Relaxed surfaces of MnMg2F6 (P42/mnm)

Miller indices refer to the conventional cell with roughly a = 4.7 Å, c = 9.4 Å. A slab's termination, or an adsorbate's site, needn't be the most stable one. Unless it was free, the lattice is the bulk crystal's, which may come from another functional.

A (110) slab (48 F, 16 Mg and 8 Mn atoms, net moment 40 μB), relaxed in r2SCAN+U:
72
Lattice="6.6706 0 0 0 9.3889 0 0 0 27.0217" pbc="T T F"
F 0 3.043 7.132
F 0 6.346 7.132
F 0 0 7.212
Mg 0 1.558 8.318
Mn 0 4.694 8.262
Mg 0 7.831 8.318
F 2.064 1.659 8.405
F 4.606 1.659 8.405
F 2.064 7.73 8.405
F 4.606 7.73 8.405
F 2.134 4.694 8.47
F 4.536 4.694 8.47
Mn 3.335 0 8.563
Mg 3.335 3.142 8.692
Mg 3.335 6.247 8.692
F 0 0 9.686
F 0 3.023 9.776
F 0 6.366 9.776
F 3.335 0 10.631
F 3.335 3.057 10.602
F 3.335 6.332 10.602
Mn 0 0 11.749
Mg 0 3.119 11.732
Mg 0 6.269 11.732
F 1.357 1.643 11.823
F 5.314 1.643 11.823
F 1.25 4.694 11.821
F 5.42 4.694 11.821
F 1.357 7.746 11.823
F 5.314 7.746 11.823
Mg 3.335 1.56 11.93
Mg 3.335 7.829 11.93
Mn 3.335 4.694 12.007
F 3.335 0 13.15
F 3.335 3.027 13.277
F 3.335 6.362 13.277
F 0 3.027 13.744
F 0 6.362 13.744
F 0 0 13.871
Mn 0 4.694 15.015
Mg 0 1.56 15.092
Mg 0 7.829 15.092
F 1.979 1.643 15.198
F 4.692 1.643 15.198
F 2.085 4.694 15.201
F 4.586 4.694 15.201
F 1.979 7.746 15.198
F 4.692 7.746 15.198
Mn 3.335 0 15.273
Mg 3.335 3.119 15.289
Mg 3.335 6.269 15.289
F 0 0 16.391
F 0 3.057 16.419
F 0 6.332 16.419
F 3.335 3.023 17.246
F 3.335 6.366 17.246
F 3.335 0 17.336
Mg 0 3.142 18.329
Mg 0 6.247 18.329
Mn 0 0 18.458
F 1.271 1.659 18.617
F 5.4 1.659 18.617
F 1.201 4.694 18.552
F 5.47 4.694 18.552
F 1.271 7.73 18.617
F 5.4 7.73 18.617
Mg 3.335 1.558 18.704
Mg 3.335 7.831 18.704
Mn 3.335 4.694 18.759
F 3.335 0 19.81
F 3.335 3.043 19.889
F 3.335 6.346 19.889

A (100) slab (36 F, 12 Mg and 6 Mn atoms, net moment 30 μB), relaxed in r2SCAN+U:
54
Lattice="4.7169 0 0 0 9.3889 0 0 0 28.0184" pbc="T T F"
F 0.656 1.662 7.088
F 0.656 7.727 7.088
F 0.788 4.694 7.224
Mn 0.041 0 8.024
Mg 0.115 3.155 8.137
Mg 0.115 6.234 8.137
F 3.776 4.694 8.946
F 3.698 1.666 8.978
F 3.698 7.723 8.978
F 1.457 0 9.584
F 1.41 3.051 9.577
F 1.41 6.338 9.577
Mg 2.386 1.56 10.455
Mn 2.414 4.694 10.506
Mg 2.386 7.829 10.455
F 3.288 0 11.313
F 3.371 3.027 11.408
F 3.371 6.362 11.408
F 1.008 1.642 11.894
F 1.008 7.747 11.894
F 0.924 4.694 11.967
Mn 0.033 0 12.821
Mg 0.038 3.121 12.833
Mg 0.038 6.268 12.833
F 3.855 4.694 13.694
F 3.792 1.645 13.773
F 3.792 7.744 13.773
F 1.434 3.05 14.245
F 1.434 6.339 14.245
F 1.497 0 14.325
Mg 2.397 1.574 15.186
Mn 2.392 4.694 15.197
Mg 2.397 7.815 15.186
F 3.283 0 16.052
F 3.367 3.052 16.125
F 3.367 6.337 16.125
F 1.013 1.667 16.61
F 1.013 7.722 16.61
F 0.929 4.694 16.705
Mn 0.055 0 17.512
Mg 0.028 3.135 17.563
Mg 0.028 6.254 17.563
F 3.769 1.644 18.442
F 3.816 4.694 18.435
F 3.769 7.745 18.442
F 1.34 3.028 19.041
F 1.34 6.361 19.041
F 1.418 0 19.073
Mg 2.473 1.539 19.881
Mg 2.473 7.85 19.881
Mn 2.399 4.694 19.994
F 3.146 0 20.795
F 3.015 3.032 20.93
F 3.015 6.357 20.93

A (103) slab (48 F, 16 Mg and 8 Mn atoms, net moment 40 μB), relaxed in r2SCAN+U:
72
Lattice="4.7169 0 0 0 16.9821 0 0 0 23.837" pbc="T T F"
F 3.659 3.502 7.237
F 3.416 11.993 7.237
F 3.19 6.432 7.262
F 3.885 14.923 7.262
F 3.338 0.721 7.378
F 3.737 9.213 7.378
Mn 4.557 5.129 7.991
Mn 2.518 13.62 7.991
Mg 2.482 2.261 8.088
Mg 2.466 7.97 8.1
Mg 4.593 10.752 8.088
Mg 4.609 16.461 8.1
F 0.946 1.13 8.652
F 1.413 9.621 8.652
F 1.426 3.918 8.772
F 0.905 6.879 8.781
F 0.932 12.409 8.772
F 1.453 15.37 8.781
F 3.202 2.471 9.893
F 3.76 5.288 9.939
F 3.272 8.027 9.878
F 3.874 10.963 9.893
F 3.316 13.779 9.939
F 3.804 16.518 9.878
Mn 0.042 1.28 10.62
Mg 2.305 4.104 10.6
Mg 0.015 6.911 10.603
Mn 2.316 9.771 10.62
Mg 0.053 12.595 10.6
Mg 2.344 15.402 10.603
F 1.43 5.735 11.301
F 0.928 14.226 11.301
F 1.524 0.061 11.404
F 0.835 8.552 11.404
F 0.902 3.001 11.461
F 1.456 11.492 11.461
F 3.261 4.08 12.376
F 3.882 7.021 12.433
F 3.815 12.571 12.376
F 3.193 15.512 12.433
F 3.789 1.346 12.536
F 3.286 9.837 12.536
Mg 2.373 0.171 13.234
Mg 4.663 2.978 13.237
Mn 2.401 5.802 13.217
Mg 4.702 8.662 13.234
Mg 2.412 11.469 13.237
Mn 4.675 14.293 13.217
F 1.401 1.794 13.898
F 0.843 4.61 13.944
F 0.957 10.285 13.898
F 1.515 13.101 13.944
F 1.445 7.545 13.959
F 0.913 16.036 13.959
F 3.264 0.202 15.056
F 3.784 3.164 15.065
F 3.811 8.693 15.056
F 3.291 11.655 15.065
F 3.304 5.952 15.185
F 3.771 14.443 15.185
Mg 0.124 4.821 15.749
Mg 2.25 7.602 15.737
Mg 2.235 13.312 15.749
Mg 0.108 16.093 15.737
Mn 2.199 1.953 15.846
Mn 0.16 10.444 15.846
F 0.979 6.36 16.459
F 1.379 14.851 16.459
F 0.832 0.649 16.575
F 1.301 3.579 16.6
F 1.527 9.14 16.575
F 1.058 12.07 16.6

A (210) slab (60 F, 20 Mg and 10 Mn atoms, net moment 50 μB), relaxed in r2SCAN+U with the first 36 atoms held:
90
Lattice="9.3889 0 0 0 10.5472 0 0 0 25.5175" pbc="T T F"
F 1.649 7.159 11.177
F 7.74 7.159 11.177
F 4.694 7.257 11.209
F 3.046 1.481 11.379
F 6.343 1.481 11.379
F 0 1.448 11.477
Mn 0 8.438 11.603
Mg 3.125 8.438 11.603
Mg 6.264 8.438 11.603
F 0 4.88 11.729
F 3.046 4.847 11.827
F 6.343 4.847 11.827
F 4.694 9.618 11.996
F 1.649 9.716 12.029
F 7.74 9.716 12.029
Mg 1.57 1.055 12.658
Mn 4.694 1.055 12.658
Mg 7.819 1.055 12.658
F 1.649 2.94 13.286
F 7.74 2.94 13.286
F 4.694 3.038 13.319
F 3.046 7.809 13.488
F 6.343 7.809 13.488
F 0 7.777 13.586
Mn 0 4.219 13.712
Mg 3.125 4.219 13.712
Mg 6.264 4.219 13.712
F 0 0.661 13.838
F 3.046 0.628 13.936
F 6.343 0.628 13.936
F 4.694 5.399 14.106
F 1.649 5.498 14.139
F 7.74 5.498 14.139
Mg 1.57 7.383 14.767
Mn 4.694 7.383 14.767
Mg 7.819 7.383 14.767
F 3.037 9.497 7.239
F 6.352 9.497 7.239
F 0 9.699 7.281
Mn 4.694 9.395 8.351
Mg 1.541 9.607 8.399
Mg 7.848 9.607 8.399
F 1.653 0.99 8.877
F 7.736 0.99 8.877
F 4.694 0.94 8.953
F 3.053 5.67 9.301
F 6.336 5.67 9.301
F 0 5.579 9.355
Mn 0 2.201 9.549
Mg 3.154 2.078 9.571
Mg 6.234 2.078 9.571
F 4.694 3.245 9.736
F 3.018 9.128 9.73
F 6.371 9.128 9.73
F 0 9.231 9.666
F 1.682 3.347 9.793
F 7.707 3.347 9.793
Mn 4.694 5.319 10.442
Mg 1.565 5.32 10.465
Mg 7.824 5.32 10.465
F 1.652 9.288 15.501
F 7.737 9.288 15.501
F 4.694 9.364 15.492
F 3.035 3.534 15.576
F 6.354 3.534 15.576
F 0 3.478 15.651
Mn 0 0.05 15.833
Mg 3.141 0.048 15.765
Mg 6.248 0.048 15.765
F 3.041 7.025 16.02
F 6.348 7.025 16.02
F 0 7.053 15.972
F 4.694 1.083 16.303
F 1.653 1.147 16.353
F 7.736 1.147 16.353
Mn 4.694 3.143 17.038
Mg 1.561 3.159 16.993
Mg 7.828 3.159 16.993
F 1.669 5.081 17.537
F 7.72 5.081 17.537
F 4.694 5.177 17.592
Mg 3.152 6.423 17.87
Mg 6.237 6.423 17.87
F 0 2.77 18.029
Mn 0 6.363 17.99
F 3.047 2.712 18.096
F 6.342 2.712 18.096
F 4.694 7.476 18.361
F 1.654 7.372 18.578
F 7.735 7.372 18.578
